Relaxed structures from a DFT study of these cases:
- tetrakis(ethylmethylamido)hafnium adsorbed on Ru(0001), with a quarter layer of O in hcp hollows (2×2)
- the reaction Hf(NEtMe)4 → Hf(NEtMe)3* + NEtMe* (Hf(NEtMe)4 = tetrakis(ethylmethylamido)hafnium) on Ru(0001), with a quarter layer of O in hcp hollows (2×2)
- the reaction Hf(NEtMe)4 → C12H31HfN4* + H* (by C-H scission, on the surface's metal atoms; Hf(NEtMe)4 = tetrakis(ethylmethylamido)hafnium) on Ru(0001), with a quarter layer of O in hcp hollows (2×2)

They can include metastable forms and reference structures, such as a clean host or a free molecule. Learned potentials proposed many of the starting structures, and made any amorphous part.

A slab (C12H32HfN4O4Ru64), relaxed in r2SCAN+rVV10 with the first 32 atoms held:
117
Lattice="10.788 0 0 -5.394 9.3427 0 0 0 30" pbc="T T F"
Ru 0 1.557 6
Ru 2.697 1.557 6
Ru 5.394 1.557 6
Ru 8.091 1.557 6
Ru -1.348 3.893 6
Ru 1.348 3.893 6
Ru 4.045 3.893 6
Ru 6.743 3.893 6
Ru -2.697 6.228 6
Ru 0 6.228 6
Ru 2.697 6.228 6
Ru 5.394 6.228 6
Ru -4.045 8.564 6
Ru -1.348 8.564 6
Ru 1.348 8.564 6
Ru 4.045 8.564 6
Ru 1.348 0.779 8.126
Ru 4.045 0.779 8.126
Ru 6.743 0.779 8.126
Ru 9.44 0.779 8.126
Ru 0 3.114 8.126
Ru 2.697 3.114 8.126
Ru 5.394 3.114 8.126
Ru 8.091 3.114 8.126
Ru -1.348 5.45 8.126
Ru 1.348 5.45 8.126
Ru 4.045 5.45 8.126
Ru 6.743 5.45 8.126
Ru -2.697 7.786 8.126
Ru 0 7.786 8.126
Ru 2.697 7.786 8.126
Ru 5.394 7.786 8.126
Ru 5.388 1.554 10.216
Ru -2.694 6.233 10.227
Ru 0 6.198 10.248
Ru 2.687 6.23 10.22
Ru -1.374 8.589 10.245
Ru 2.67 1.542 10.282
Ru 8.081 1.533 10.251
Ru 0.008 1.569 10.258
Ru -1.317 3.904 10.267
Ru 1.321 3.886 10.285
Ru 4.054 3.902 10.28
Ru 6.708 3.91 10.266
Ru 5.384 6.195 10.268
Ru -4.023 8.591 10.25
Ru 1.38 8.585 10.26
Ru 4.022 8.569 10.255
Ru 0.008 7.796 12.241
Ru 3.989 0.731 12.339
Ru 9.346 0.723 12.31
Ru 2.661 3.093 12.303
Ru 8.089 3.112 12.275
Ru 1.286 5.444 12.334
Ru 6.645 5.398 12.347
Ru -1.277 5.451 12.325
Ru 5.409 7.784 12.272
Ru -2.659 7.862 12.306
Ru 6.822 0.724 12.352
Ru 5.369 3.203 12.352
Ru 4.119 5.393 12.36
Ru 2.704 7.889 12.361
Ru 1.471 0.686 12.625
Ru -0.019 3.307 12.641
O 5.407 1.553 13.5
O -2.723 6.225 13.489
O 2.728 6.255 13.501
O -0.181 1.495 13.648
H 7.558 3.428 14.099
H 6.099 7.483 14.104
H 8.547 2.006 14.732
N -0.233 3.849 14.849
H 4.996 8.688 14.838
N -3.797 9.328 14.778
H 3.227 4.069 14.887
H -2.101 8.02 14.898
C 5.995 8.259 14.929
C 8.164 2.998 14.951
H 1.504 5.07 14.973
H -0.018 5.962 14.994
H 3.628 0.411 15.083
H -1.96 5.001 15.215
C 0.481 5.04 15.328
C -2.478 8.961 15.315
C -1.592 3.988 15.421
Hf 0.797 1.939 15.456
H 5.121 2.537 15.563
H 5.467 4.265 15.615
H 7.366 2.881 15.687
C 3.405 3.797 15.935
H 9.064 0.059 16.105
C 4.882 3.467 16.082
H -3.821 6.77 16.176
C 6.09 7.419 16.195
N 2.486 2.727 16.288
H 5.201 6.79 16.27
H 0.498 5.054 16.429
H -2.52 8.847 16.405
H -1.496 3.915 16.514
H 3.178 4.697 16.534
C 9.134 0.631 17.035
H 8.254 1.294 17.044
N -0.443 1.444 17.011
H 5.191 3.389 17.127
H -4.648 8.061 17.077
H 3.787 1.611 17.546
C 2.813 2.114 17.567
H 2.073 1.351 17.835
H 0.394 3.064 18.084
H 2.723 8.403 18.099
C -0.345 2.267 18.211
C 3.61 9.026 18.226
H 4.475 8.37 18.318
H -1.309 2.75 18.43
H 2.831 2.852 18.384
H -0.057 1.692 19.1
H 8.891 0.231 19.163

A slab (C12H32HfN4O4Ru64), relaxed in r2SCAN+rVV10 with the first 32 atoms held:
117
Lattice="10.788 0 0 -5.394 9.3427 0 0 0 30" pbc="T T F"
Ru 0 1.557 6
Ru 2.697 1.557 6
Ru 5.394 1.557 6
Ru 8.091 1.557 6
Ru -1.348 3.893 6
Ru 1.348 3.893 6
Ru 4.045 3.893 6
Ru 6.743 3.893 6
Ru -2.697 6.228 6
Ru 0 6.228 6
Ru 2.697 6.228 6
Ru 5.394 6.228 6
Ru -4.045 8.564 6
Ru -1.348 8.564 6
Ru 1.348 8.564 6
Ru 4.045 8.564 6
Ru 1.348 0.779 8.126
Ru 4.045 0.779 8.126
Ru 6.743 0.779 8.126
Ru 9.44 0.779 8.126
Ru 0 3.114 8.126
Ru 2.697 3.114 8.126
Ru 5.394 3.114 8.126
Ru 8.091 3.114 8.126
Ru -1.348 5.45 8.126
Ru 1.348 5.45 8.126
Ru 4.045 5.45 8.126
Ru 6.743 5.45 8.126
Ru -2.697 7.786 8.126
Ru 0 7.786 8.126
Ru 2.697 7.786 8.126
Ru 5.394 7.786 8.126
Ru -0.004 1.561 10.224
Ru 5.388 1.561 10.216
Ru -2.702 6.231 10.218
Ru 2.692 6.232 10.217
Ru 2.691 1.524 10.268
Ru 8.088 1.528 10.268
Ru -1.32 3.913 10.27
Ru 1.32 3.909 10.271
Ru 4.067 3.911 10.277
Ru 6.715 3.91 10.276
Ru -0.002 6.202 10.281
Ru 5.39 6.203 10.28
Ru -4.024 8.581 10.272
Ru -1.375 8.577 10.28
Ru 1.368 8.581 10.28
Ru 4.015 8.583 10.271
Ru 2.693 3.118 12.286
Ru 8.086 3.108 12.282
Ru -0.003 7.786 12.278
Ru 5.396 7.793 12.293
Ru 1.417 0.737 12.362
Ru 3.963 0.727 12.362
Ru 6.811 0.726 12.368
Ru 9.362 0.74 12.358
Ru -0.003 3.21 12.369
Ru 5.388 3.209 12.358
Ru -1.27 5.411 12.367
Ru 1.263 5.414 12.37
Ru 4.122 5.411 12.362
Ru 6.662 5.407 12.363
Ru -2.692 7.878 12.372
Ru 2.688 7.882 12.366
O 5.374 1.56 13.505
O -2.696 6.218 13.513
O 2.696 6.243 13.51
O -0.01 1.572 13.619
H 7.777 2.716 14.094
H 2.781 3.44 14.146
H 5.749 7.735 14.206
H 2.683 1.777 14.898
H -1.86 3.755 15.033
H 4.368 8.602 14.966
C 2.596 2.84 15.141
H 7.249 0.405 15.209
C 8.164 2.987 15.176
C 5.319 8.122 15.231
H 6.639 4.482 15.301
H -2.807 8.004 15.333
H 4.353 6.216 15.498
H 1.927 5.206 15.608
H -0.511 5.282 15.581
N 8.727 1.829 15.743
H 3.486 3.15 15.71
N 1.371 3.196 15.727
H 6.094 2.89 15.825
C 6.936 3.584 15.843
N -4.572 9.067 15.779
Hf 0.001 1.627 15.884
C 5.045 6.864 16.04
C 7.799 0.774 16.093
H 5.962 6.309 16.232
C -3.279 8.547 16.166
C 1.386 4.538 16.293
H 2.783 0.022 16.445
C -0.001 5.104 16.532
H 2.948 9.27 16.524
H 7.06 1.093 16.838
H 7.163 3.848 16.88
H 4.6 7.139 17.001
H -3.336 7.862 17.022
H -0.603 4.427 17.146
H 0.066 6.06 17.055
H 1.955 4.529 17.238
N -0.105 1.8 17.939
H 1.993 1.652 17.953
H 8.713 2.354 18.233
C 1.149 1.646 18.652
C 9.57 2.041 18.834
H 3.534 9.325 19.043
H 1.214 0.711 19.225
H 1.312 2.478 19.355
H -0.976 2.88 19.509
C 9.17 0.834 19.683
H 8.295 1.067 20.293
H 9.972 0.531 20.357

A slab (C12H32HfN4O4Ru64), relaxed in r2SCAN+rVV10 with the first 32 atoms held:
117
Lattice="10.788 0 0 -5.394 9.3427 0 0 0 30" pbc="T T F"
Ru 0 1.557 6
Ru 2.697 1.557 6
Ru 5.394 1.557 6
Ru 8.091 1.557 6
Ru -1.348 3.893 6
Ru 1.348 3.893 6
Ru 4.045 3.893 6
Ru 6.743 3.893 6
Ru -2.697 6.228 6
Ru 0 6.228 6
Ru 2.697 6.228 6
Ru 5.394 6.228 6
Ru -4.045 8.564 6
Ru -1.348 8.564 6
Ru 1.348 8.564 6
Ru 4.045 8.564 6
Ru 1.348 0.779 8.126
Ru 4.045 0.779 8.126
Ru 6.743 0.779 8.126
Ru 9.44 0.779 8.126
Ru 0 3.114 8.126
Ru 2.697 3.114 8.126
Ru 5.394 3.114 8.126
Ru 8.091 3.114 8.126
Ru -1.348 5.45 8.126
Ru 1.348 5.45 8.126
Ru 4.045 5.45 8.126
Ru 6.743 5.45 8.126
Ru -2.697 7.786 8.126
Ru 0 7.786 8.126
Ru 2.697 7.786 8.126
Ru 5.394 7.786 8.126
Ru -0.002 1.563 10.216
Ru 5.383 1.563 10.216
Ru -2.701 6.232 10.212
Ru 2.691 6.229 10.217
Ru 2.691 1.55 10.288
Ru 8.089 1.532 10.251
Ru -1.325 3.912 10.275
Ru 1.346 3.897 10.31
Ru 4.052 3.904 10.295
Ru 6.712 3.909 10.264
Ru -0.002 6.202 10.284
Ru 5.387 6.202 10.279
Ru -4.024 8.578 10.275
Ru -1.376 8.576 10.266
Ru 1.367 8.576 10.256
Ru 4.021 8.579 10.269
Ru 3.978 0.731 12.341
Ru 6.8 0.749 12.32
Ru 9.343 0.728 12.341
Ru 8.081 3.117 12.277
Ru -0.004 7.803 12.294
Ru 5.389 7.789 12.274
Ru 2.697 7.897 12.342
Ru 1.407 0.721 12.356
Ru 2.722 3.082 12.434
Ru -0.011 3.209 12.358
Ru 5.394 3.212 12.358
Ru -1.275 5.409 12.362
Ru 1.263 5.411 12.37
Ru 4.123 5.424 12.37
Ru 6.657 5.414 12.361
Ru -2.704 7.881 12.364
O -0.053 1.552 13.474
O -2.707 6.233 13.495
O 2.689 6.282 13.472
O 5.399 1.565 13.626
H 8.002 3.281 14.154
H -0.08 8.033 14.275
H 2.444 0.765 14.737
H 1.495 4.505 14.723
N 2.831 2.861 14.843
H 1.328 8.999 14.827
H 7.705 1.666 14.915
H 1.054 1.717 15.229
C 7.775 2.725 15.173
C 0.436 8.509 15.218
C 2.136 1.641 15.32
H 3.918 5.306 15.282
H 6.916 5.268 15.418
H -0.921 2.462 15.511
C 2.17 4.046 15.46
Hf 4.773 2.116 15.628
H -2.902 8.108 15.604
N 6.553 3.202 15.685
H -1.678 6.859 15.734
H 0.74 7.622 15.788
N 4.977 0.027 15.938
C 9.037 2.984 15.985
H -1.503 4.045 16.029
C 3.127 5.087 16.002
C 6.629 4.557 16.205
H 2.601 6.026 16.184
H 1.511 3.704 16.267
C -2.2 7.635 16.296
H 2.35 1.436 16.383
H 5.665 4.859 16.608
H 3.581 4.752 16.936
C -1.234 8.64 16.91
H 8.912 2.606 17.004
H 7.363 4.64 17.014
H -2.779 7.145 17.083
H 3.616 0.024 17.516
H -0.569 8.103 17.605
N 4.496 2.484 17.666
H 2.421 2.856 17.825
H 6.562 2.553 17.97
C 3.292 2.678 18.452
C 5.653 2.446 18.565
H 5.951 0.312 18.765
H 3.055 1.818 19.096
H 3.393 3.55 19.117
H 5.608 3.318 19.238
C 5.783 1.177 19.406
H 4.895 0.988 20.012
H 6.633 1.268 20.087

A slab (C12H32HfN4O4Ru64), relaxed in r2SCAN+rVV10 with the first 32 atoms held:
117
Lattice="10.788 0 0 -5.394 9.3427 0 0 0 30" pbc="T T F"
Ru 0 1.557 6
Ru 2.697 1.557 6
Ru 5.394 1.557 6
Ru 8.091 1.557 6
Ru -1.348 3.893 6
Ru 1.348 3.893 6
Ru 4.045 3.893 6
Ru 6.743 3.893 6
Ru -2.697 6.228 6
Ru 0 6.228 6
Ru 2.697 6.228 6
Ru 5.394 6.228 6
Ru -4.045 8.564 6
Ru -1.348 8.564 6
Ru 1.348 8.564 6
Ru 4.045 8.564 6
Ru 1.348 0.779 8.126
Ru 4.045 0.779 8.126
Ru 6.743 0.779 8.126
Ru 9.44 0.779 8.126
Ru 0 3.114 8.126
Ru 2.697 3.114 8.126
Ru 5.394 3.114 8.126
Ru 8.091 3.114 8.126
Ru -1.348 5.45 8.126
Ru 1.348 5.45 8.126
Ru 4.045 5.45 8.126
Ru 6.743 5.45 8.126
Ru -2.697 7.786 8.126
Ru 0 7.786 8.126
Ru 2.697 7.786 8.126
Ru 5.394 7.786 8.126
Ru -0.005 1.554 10.212
Ru 5.384 1.551 10.227
Ru -2.702 6.235 10.223
Ru 2.692 6.231 10.218
Ru 2.716 1.532 10.261
Ru 8.09 1.537 10.254
Ru -1.323 3.91 10.268
Ru 1.323 3.907 10.272
Ru 4.064 3.908 10.266
Ru 6.723 3.914 10.26
Ru -0.002 6.201 10.281
Ru 5.392 6.223 10.282
Ru -4.027 8.563 10.259
Ru -1.371 8.589 10.281
Ru 1.364 8.577 10.275
Ru 4.03 8.57 10.27
Ru 1.386 0.738 12.284
Ru 6.854 0.748 12.331
Ru 9.372 0.757 12.34
Ru 2.686 3.115 12.272
Ru 8.096 3.116 12.26
Ru 5.413 3.225 12.335
Ru 4.112 5.396 12.349
Ru -0.017 7.794 12.3
Ru -2.718 7.857 12.346
Ru 2.682 7.864 12.346
Ru 0.004 3.177 12.381
Ru -1.267 5.392 12.367
Ru 1.252 5.39 12.366
Ru 6.672 5.401 12.353
Ru 5.366 7.812 12.411
Ru 3.928 0.755 12.539
O 5.529 1.622 13.471
O -2.672 6.227 13.512
O 2.664 6.198 13.491
O 0.066 1.471 13.625
H 0.288 8.271 14.25
H 2.574 2.746 14.548
H 3.119 8.326 14.469
N 3.345 0.761 14.717
N 5.206 7.899 14.712
H 6.325 6.115 14.847
H -1.23 7.424 14.81
H 4.577 5.875 14.91
H 0.768 3.34 14.98
H 4.271 2.66 15.064
C -0.452 8.133 15.082
Hf 1.12 0.271 15.227
C 3.298 2.169 15.156
C 5.395 6.533 15.223
C 3.919 8.451 15.222
H 9.398 0.204 15.295
C 4.427 0.141 15.536
H 5.273 0.835 15.565
H -0.849 3.45 15.611
C 0.189 3.202 15.896
H -2.997 7.017 15.948
H 0.154 7.679 15.872
H 2.969 2.247 16.204
N 0.261 1.814 16.332
H 5.438 6.521 16.315
H 3.017 6.864 16.388
H 0.638 5.224 16.48
C 3.375 7.884 16.526
H 4.049 0.05 16.556
H 2.529 8.501 16.838
H 9.005 1.769 16.893
C 0.686 4.223 16.917
C -3.003 7.428 16.958
N -3.625 8.743 16.996
H 1.724 4.022 17.196
C -0.782 1.564 17.312
H -1.958 7.45 17.29
H 4.109 7.888 17.334
H -3.529 6.711 17.607
H 10.02 0.531 17.652
H 0.085 4.227 17.828
H -0.674 2.195 18.204
H 1.218 0.858 18.366
C -3.66 9.244 18.366
H 3.673 0.875 18.516
C 3.09 0.116 19.04
H -4.247 8.548 18.991
H -1.709 8.547 19.099
H 2.931 0.468 20.061

A slab (C12H32HfN4O4Ru64), relaxed in r2SCAN+rVV10 with the first 32 atoms held:
117
Lattice="10.788 0 0 -5.394 9.3427 0 0 0 30" pbc="T T F"
Ru 0 1.557 6
Ru 2.697 1.557 6
Ru 5.394 1.557 6
Ru 8.091 1.557 6
Ru -1.348 3.893 6
Ru 1.348 3.893 6
Ru 4.045 3.893 6
Ru 6.743 3.893 6
Ru -2.697 6.228 6
Ru 0 6.228 6
Ru 2.697 6.228 6
Ru 5.394 6.228 6
Ru -4.045 8.564 6
Ru -1.348 8.564 6
Ru 1.348 8.564 6
Ru 4.045 8.564 6
Ru 1.348 0.779 8.126
Ru 4.045 0.779 8.126
Ru 6.743 0.779 8.126
Ru 9.44 0.779 8.126
Ru 0 3.114 8.126
Ru 2.697 3.114 8.126
Ru 5.394 3.114 8.126
Ru 8.091 3.114 8.126
Ru -1.348 5.45 8.126
Ru 1.348 5.45 8.126
Ru 4.045 5.45 8.126
Ru 6.743 5.45 8.126
Ru -2.697 7.786 8.126
Ru 0 7.786 8.126
Ru 2.697 7.786 8.126
Ru 5.394 7.786 8.126
Ru -0.005 1.56 10.218
Ru 5.389 1.562 10.218
Ru -2.702 6.231 10.217
Ru 2.693 6.232 10.225
Ru 2.694 1.532 10.279
Ru 8.087 1.531 10.281
Ru -1.325 3.91 10.276
Ru 1.324 3.909 10.277
Ru 4.066 3.914 10.278
Ru 6.716 3.905 10.277
Ru 0.001 6.198 10.268
Ru 5.383 6.199 10.267
Ru -4.021 8.582 10.272
Ru -1.375 8.579 10.276
Ru 1.373 8.583 10.272
Ru 4.014 8.583 10.27
Ru 2.695 3.122 12.292
Ru 8.092 3.116 12.275
Ru 0.001 7.795 12.29
Ru 5.394 7.78 12.281
Ru 1.425 0.734 12.357
Ru 3.965 0.737 12.357
Ru 6.826 0.743 12.37
Ru 9.356 0.739 12.365
Ru -0.005 3.217 12.364
Ru 5.393 3.21 12.365
Ru -1.272 5.403 12.359
Ru 1.277 5.407 12.373
Ru 4.106 5.41 12.376
Ru 6.662 5.399 12.364
Ru -2.699 7.883 12.357
Ru 2.696 7.878 12.369
O 0.001 1.57 13.493
O 5.392 1.568 13.504
O -2.694 6.226 13.493
O 2.669 6.263 13.641
H 5.534 7.52 14.133
H 0.051 8.182 14.157
H 3.202 2.987 14.542
H 6.165 4.969 14.795
H 0.139 6.507 14.83
H 1.877 1.918 15.091
C 0.115 7.552 15.159
H -0.005 3.327 15.301
H -2.019 7.373 15.32
C 5.391 7.465 15.326
H 3.697 8.82 15.264
H -0.143 0.267 15.389
C 2.774 2.448 15.412
H 6.725 0.636 15.65
H 6.45 7.476 15.621
H 3.528 1.717 15.714
N 4.748 6.277 15.672
C 4.686 8.741 15.727
H -0.484 4.929 15.849
C 5.658 5.16 15.762
N 1.304 7.875 15.844
Hf 2.618 6.267 15.92
C -1.201 7.834 15.872
H -1.399 8.903 15.949
H 5.142 4.235 16.02
C 0.188 4.096 16.064
N 1.569 4.521 16.088
C 1.348 9.198 16.426
C 2.465 3.459 16.508
H 6.451 5.34 16.504
H 4.573 8.783 16.813
H 3.403 3.908 16.867
H -1.167 7.41 16.88
H -0.107 3.674 17.038
H 2.259 9.31 17.012
H 5.894 0.037 17.097
H 2.048 2.937 17.385
N 2.967 6.526 17.945
H 4.993 6.96 18.046
H 0.879 6.453 18.195
C 4.178 6.694 18.722
H 4.771 4.614 18.839
C 1.792 6.436 18.796
H 1.763 5.515 19.395
H 4.056 7.536 19.426
C 4.598 5.455 19.514
H 1.739 7.286 19.495
H 5.523 5.646 20.064
H 3.838 5.157 20.238

A slab (C12H32HfN4O4Ru64), relaxed in r2SCAN+rVV10 with the first 32 atoms held:
117
Lattice="10.788 0 0 -5.394 9.3427 0 0 0 30" pbc="T T F"
Ru 0 1.557 6
Ru 2.697 1.557 6
Ru 5.394 1.557 6
Ru 8.091 1.557 6
Ru -1.348 3.893 6
Ru 1.348 3.893 6
Ru 4.045 3.893 6
Ru 6.743 3.893 6
Ru -2.697 6.228 6
Ru 0 6.228 6
Ru 2.697 6.228 6
Ru 5.394 6.228 6
Ru -4.045 8.564 6
Ru -1.348 8.564 6
Ru 1.348 8.564 6
Ru 4.045 8.564 6
Ru 1.348 0.779 8.126
Ru 4.045 0.779 8.126
Ru 6.743 0.779 8.126
Ru 9.44 0.779 8.126
Ru 0 3.114 8.126
Ru 2.697 3.114 8.126
Ru 5.394 3.114 8.126
Ru 8.091 3.114 8.126
Ru -1.348 5.45 8.126
Ru 1.348 5.45 8.126
Ru 4.045 5.45 8.126
Ru 6.743 5.45 8.126
Ru -2.697 7.786 8.126
Ru 0 7.786 8.126
Ru 2.697 7.786 8.126
Ru 5.394 7.786 8.126
Ru 8.079 1.528 10.25
Ru 0.003 1.559 10.231
Ru 5.387 1.554 10.224
Ru -2.698 6.236 10.222
Ru 2.693 6.228 10.215
Ru 2.678 1.538 10.281
Ru -1.329 3.913 10.255
Ru 1.326 3.902 10.276
Ru 4.059 3.905 10.286
Ru 6.71 3.913 10.269
Ru -0.002 6.198 10.269
Ru 5.389 6.204 10.284
Ru -4.026 8.599 10.272
Ru -1.377 8.588 10.258
Ru 1.375 8.579 10.268
Ru 4.025 8.574 10.267
Ru 3.99 0.733 12.346
Ru 9.349 0.737 12.324
Ru 2.672 3.105 12.304
Ru 8.084 3.119 12.275
Ru 0.006 7.783 12.258
Ru 5.395 7.796 12.29
Ru -2.667 7.85 12.324
Ru 6.82 0.72 12.356
Ru -0.01 3.22 12.356
Ru 5.383 3.203 12.36
Ru -1.256 5.403 12.361
Ru 1.272 5.408 12.367
Ru 4.127 5.398 12.368
Ru 6.654 5.404 12.359
Ru 2.698 7.881 12.359
Ru 1.464 0.701 12.629
O 5.412 1.557 13.505
O -2.692 6.215 13.49
O 2.709 6.243 13.492
O -0.167 1.634 13.621
H 8.013 3.404 14.165
H 5.189 8.422 14.482
H 8.247 1.65 14.624
H -4.12 7.417 14.712
H -1.952 8.526 14.683
N 1.585 0.189 14.795
C 8.254 2.66 15.041
C -4.633 8.334 15.023
H 3.53 0.872 15.139
H 4.514 3.249 15.129
C -2.441 9.298 15.302
H 0.624 5.08 15.426
Hf 0.539 2.037 15.619
H 2.307 5.537 15.582
H 7.348 2.78 15.65
N -1.342 2.988 15.706
H -1.501 5.777 15.836
H 4.324 4.84 15.868
C 1.522 4.924 16.028
H 7.666 5.13 16.043
N 1.872 3.511 16.058
C 4.372 3.77 16.079
H 5.887 8.216 16.079
H 9.33 0.201 16.437
C -2.144 5.22 16.521
H 5.25 3.589 16.705
C 3.114 3.269 16.78
C -2.328 8.847 16.753
C -1.552 3.859 16.857
H -2.833 7.897 16.916
H 3.224 2.194 16.957
H 1.327 5.299 17.046
H -1.271 8.703 16.988
N 0.141 1.165 17.427
H -0.591 4.003 17.359
H -2.266 5.8 17.439
H 2.652 0.227 17.453
C 9.699 0.395 17.452
H 8.584 3.354 17.59
H 3.044 3.737 17.777
H 4.45 8.755 17.928
H 8.883 0.906 17.981
H 1.721 1.794 18.617
C 0.763 1.278 18.731
H 0.997 0.271 19.121
H -0.272 3.043 19.453
C -0.061 2.024 19.779
H 9.776 1.527 19.976
H 0.487 2.07 20.722

A slab (C12H32HfN4O4Ru64), relaxed in r2SCAN+rVV10 with the first 32 atoms held:
117
Lattice="10.788 0 0 -5.394 9.3427 0 0 0 30" pbc="T T F"
Ru 0 1.557 6
Ru 2.697 1.557 6
Ru 5.394 1.557 6
Ru 8.091 1.557 6
Ru -1.348 3.893 6
Ru 1.348 3.893 6
Ru 4.045 3.893 6
Ru 6.743 3.893 6
Ru -2.697 6.228 6
Ru 0 6.228 6
Ru 2.697 6.228 6
Ru 5.394 6.228 6
Ru -4.045 8.564 6
Ru -1.348 8.564 6
Ru 1.348 8.564 6
Ru 4.045 8.564 6
Ru 1.348 0.779 8.126
Ru 4.045 0.779 8.126
Ru 6.743 0.779 8.126
Ru 9.44 0.779 8.126
Ru 0 3.114 8.126
Ru 2.697 3.114 8.126
Ru 5.394 3.114 8.126
Ru 8.091 3.114 8.126
Ru -1.348 5.45 8.126
Ru 1.348 5.45 8.126
Ru 4.045 5.45 8.126
Ru 6.743 5.45 8.126
Ru -2.697 7.786 8.126
Ru 0 7.786 8.126
Ru 2.697 7.786 8.126
Ru 5.394 7.786 8.126
Ru -0.001 1.559 10.219
Ru 5.387 1.556 10.213
Ru -2.7 6.231 10.211
Ru 2.688 6.237 10.212
Ru -4.044 8.568 10.248
Ru 2.695 1.529 10.274
Ru 8.086 1.536 10.268
Ru -1.329 3.906 10.258
Ru 1.322 3.905 10.27
Ru 4.062 3.899 10.265
Ru 6.716 3.898 10.254
Ru -0.01 6.222 10.283
Ru 5.387 6.23 10.258
Ru -1.367 8.565 10.296
Ru 1.347 8.571 10.294
Ru 4.04 8.565 10.277
Ru 9.354 0.759 12.346
Ru 2.691 3.109 12.273
Ru 8.087 3.127 12.263
Ru 1.265 5.392 12.344
Ru 4.129 5.386 12.323
Ru 6.678 5.4 12.33
Ru -2.709 7.862 12.348
Ru 2.693 7.895 12.344
Ru 1.422 0.746 12.352
Ru 3.967 0.753 12.367
Ru 6.821 0.756 12.352
Ru -0.006 3.222 12.352
Ru 5.394 3.221 12.35
Ru -1.292 5.402 12.353
Ru 0.005 7.768 12.465
Ru 5.383 7.775 12.485
O 2.717 6.216 13.413
O 0.011 1.594 13.476
O 5.388 1.609 13.488
O -2.716 6.227 13.627
N 5.171 7.663 14.441
H 6.05 5.781 14.659
H 9.461 0.094 14.769
H 0.506 5.526 14.855
N 0.225 7.64 14.877
H 1.999 8.745 15.028
H 5.932 0.367 15.063
H 3.898 0.939 15.091
H 7.72 4.493 15.105
Hf -1.884 7.488 15.068
H 1.539 1.829 15.2
H 3.766 5.316 15.345
H 1.92 6.463 15.349
C 5.557 6.531 15.278
C 4.768 8.777 15.282
H -0.737 3.623 15.354
C 0.836 6.403 15.417
C 0.978 8.786 15.431
H 0.249 0.034 15.554
H 2.795 3.001 15.616
C 2.307 2.074 15.936
H 8.824 2.467 15.859
C 3.351 0.968 16.042
C 4.441 5.818 16.038
H 6.301 6.886 16.01
C -1.508 3.431 16.104
C -2.575 4.525 16.08
H 4.293 8.424 16.204
N -2.08 5.876 16.315
N -2.548 8.968 16.325
H 0.562 6.251 16.463
H 4.895 5.061 16.682
H 3.857 6.488 16.671
H 4.094 1.255 16.807
H 7.441 4.289 16.832
H 1.819 2.274 16.893
C 1.048 8.841 16.954
H -1.026 3.335 17.08
H 6.935 0.429 17.249
H 1.618 8.014 17.38
H 0.048 8.837 17.395
H 1.212 0.179 17.567
C -3.275 8.904 17.574
C -1.628 6.035 17.688
H -3.581 7.88 17.789
H -0.793 5.367 17.936
H -1.29 7.057 17.875
H -2.438 5.819 18.401
H -2.654 9.255 18.414

A slab (C12H32HfN4O4Ru64), relaxed in r2SCAN+rVV10 with the first 32 atoms held:
117
Lattice="10.788 0 0 -5.394 9.3427 0 0 0 30" pbc="T T F"
Ru 0 1.557 6
Ru 2.697 1.557 6
Ru 5.394 1.557 6
Ru 8.091 1.557 6
Ru -1.348 3.893 6
Ru 1.348 3.893 6
Ru 4.045 3.893 6
Ru 6.743 3.893 6
Ru -2.697 6.228 6
Ru 0 6.228 6
Ru 2.697 6.228 6
Ru 5.394 6.228 6
Ru -4.045 8.564 6
Ru -1.348 8.564 6
Ru 1.348 8.564 6
Ru 4.045 8.564 6
Ru 1.348 0.779 8.126
Ru 4.045 0.779 8.126
Ru 6.743 0.779 8.126
Ru 9.44 0.779 8.126
Ru 0 3.114 8.126
Ru 2.697 3.114 8.126
Ru 5.394 3.114 8.126
Ru 8.091 3.114 8.126
Ru -1.348 5.45 8.126
Ru 1.348 5.45 8.126
Ru 4.045 5.45 8.126
Ru 6.743 5.45 8.126
Ru -2.697 7.786 8.126
Ru 0 7.786 8.126
Ru 2.697 7.786 8.126
Ru 5.394 7.786 8.126
Ru -0.001 1.564 10.218
Ru 5.387 1.562 10.22
Ru -2.7 6.232 10.217
Ru 2.692 6.229 10.222
Ru 2.696 1.545 10.283
Ru 8.089 1.533 10.254
Ru -1.324 3.912 10.261
Ru 1.332 3.906 10.289
Ru 4.045 3.894 10.303
Ru 6.712 3.906 10.272
Ru -0.001 6.203 10.274
Ru 5.389 6.202 10.269
Ru -4.023 8.58 10.259
Ru -1.375 8.581 10.27
Ru 1.37 8.58 10.266
Ru 4.019 8.579 10.251
Ru 1.411 0.724 12.344
Ru 6.828 0.733 12.349
Ru 9.366 0.728 12.337
Ru 8.1 3.12 12.28
Ru -0.008 3.219 12.35
Ru -0.001 7.791 12.268
Ru 5.391 7.804 12.26
Ru 3.976 0.724 12.365
Ru 2.652 3.086 12.417
Ru 5.392 3.179 12.37
Ru -1.276 5.424 12.359
Ru 1.264 5.426 12.371
Ru 4.092 5.433 12.364
Ru 6.687 5.434 12.361
Ru -2.702 7.877 12.366
Ru 2.701 7.897 12.357
O 5.432 1.514 13.5
H 5.417 4.651 13.508
O -2.672 6.26 13.536
O 2.666 6.298 13.505
O -0.034 1.551 13.612
H 8.237 3.679 14.269
H 8.445 2.013 14.886
N 2.455 2.91 14.993
H 3.737 4.564 15.011
H 3.164 0.915 15.091
H -3.698 8.367 15.102
H 4.415 2.119 15.233
C 8.467 3.061 15.2
H 2.044 4.941 15.173
H -1.019 5.468 15.227
H 6.33 6.119 15.3
H 4.634 6.636 15.366
H 3.365 8.821 15.419
C 3.386 1.902 15.522
Hf 0.545 2.101 15.538
C 2.813 4.244 15.508
C -4.707 8.217 15.486
H 6.382 3.023 15.704
N -1.005 3.398 15.667
N 5.391 9.27 15.741
C 5.638 6.824 15.754
C -0.817 4.782 16.061
C 7.324 3.311 16.174
C 4.03 9.113 16.244
H 0.216 4.945 16.383
H 7.254 4.362 16.455
H 3.341 1.836 16.615
H 9.081 0.719 16.659
H 5.609 6.65 16.838
H -1.461 5.065 16.904
C 3.015 4.386 17.017
H 3.975 8.357 17.031
H 7.46 2.719 17.084
H 3.113 5.449 17.251
H 2.078 0.25 17.415
H 3.928 3.892 17.357
N 0.758 1.86 17.611
H 2.181 3.98 17.592
C 1.534 0.78 18.203
H -0.795 3.164 18.15
C -0.087 2.481 18.615
H 0.85 0.034 18.653
H 3.227 1.964 18.873
H -0.664 1.726 19.177
C 2.54 1.212 19.268
H 0.489 3.053 19.357
H 3.127 0.354 19.602
H 2.046 1.636 20.143
